Relaxed surfaces of HfZnIr (Pnma)

Miller indices refer to the conventional cell with roughly a = 6.5 Å, b = 4.0 Å, c = 7.5 Å. A slab's termination, or an adsorbate's site, needn't be the most stable one. Unless it was free, the lattice is the bulk crystal's, which may come from another functional.

A (102) slab (16 Hf, 16 Ir and 16 Zn atoms), relaxed in r2SCAN:
48
Lattice="3.9183 0 0 0 15.0692 0 0 0 28.4507" pbc="T T F"
Zn 0.98 0.211 7.578
Hf 2.939 2.56 7.982
Zn 2.939 9.134 8.437
Hf 2.939 5.927 8.639
Ir 0.98 3.947 8.923
Ir 2.939 0.172 9.132
Ir 2.939 11.791 9.14
Ir 0.98 7.63 9.239
Zn 0.98 10.19 9.755
Hf 0.98 13.359 9.916
Hf 0.98 1.652 10.503
Zn 2.939 3.93 10.751
Zn 0.98 5.702 10.929
Hf 2.939 7.927 11.254
Hf 2.939 11.352 11.682
Zn 2.939 14.633 11.732
Ir 0.98 9.425 12.318
Ir 2.939 2.068 12.492
Ir 0.98 13.013 12.582
Ir 2.939 5.673 12.715
Zn 0.98 0.457 13.271
Hf 0.98 3.735 13.265
Hf 0.98 7.122 13.91
Zn 2.939 9.337 14.119
Zn 0.98 11.097 14.331
Hf 2.939 13.312 14.541
Hf 2.939 1.629 15.186
Zn 2.939 4.907 15.18
Ir 0.98 14.761 15.736
Ir 2.939 7.42 15.869
Ir 0.98 3.296 15.958
Ir 2.939 11.008 16.133
Zn 0.98 5.801 16.719
Hf 0.98 9.081 16.769
Hf 0.98 12.506 17.197
Zn 2.939 14.731 17.521
Zn 0.98 1.434 17.7
Hf 2.939 3.712 17.948
Hf 2.939 7.074 18.534
Zn 2.939 10.243 18.696
Ir 2.939 12.803 19.211
Ir 0.98 5.192 19.319
Ir 0.98 8.642 19.311
Ir 2.939 1.417 19.528
Hf 0.98 14.506 19.812
Zn 0.98 11.299 20.014
Hf 0.98 2.804 20.468
Zn 2.939 5.153 20.872

A (001) slab (8 Hf, 8 Ir and 8 Zn atoms), relaxed in r2SCAN:
24
Lattice="3.9183 0 0 0 6.3574 0 0 0 29.8714" pbc="T T F"
Hf 2.939 6.013 7.703
Ir 0.98 1.322 7.868
Zn 0.98 3.904 8.446
Zn 2.939 2.364 9.203
Ir 2.939 4.805 10.007
Hf 0.98 0.333 10.247
Hf 0.98 3.572 11.621
Ir 2.939 1.786 11.753
Zn 2.939 5.622 12.504
Zn 0.98 0.85 13.291
Ir 0.98 4.709 14.069
Hf 2.939 2.866 14.292
Hf 2.939 6.045 15.58
Ir 0.98 1.53 15.802
Zn 0.98 4.029 16.581
Zn 2.939 2.444 17.367
Ir 2.939 4.965 18.118
Hf 0.98 0.393 18.25
Hf 0.98 3.512 19.624
Ir 2.939 1.626 19.864
Zn 2.939 5.543 20.668
Zn 0.98 0.726 21.426
Ir 0.98 4.5 22.004
Hf 2.939 2.834 22.168
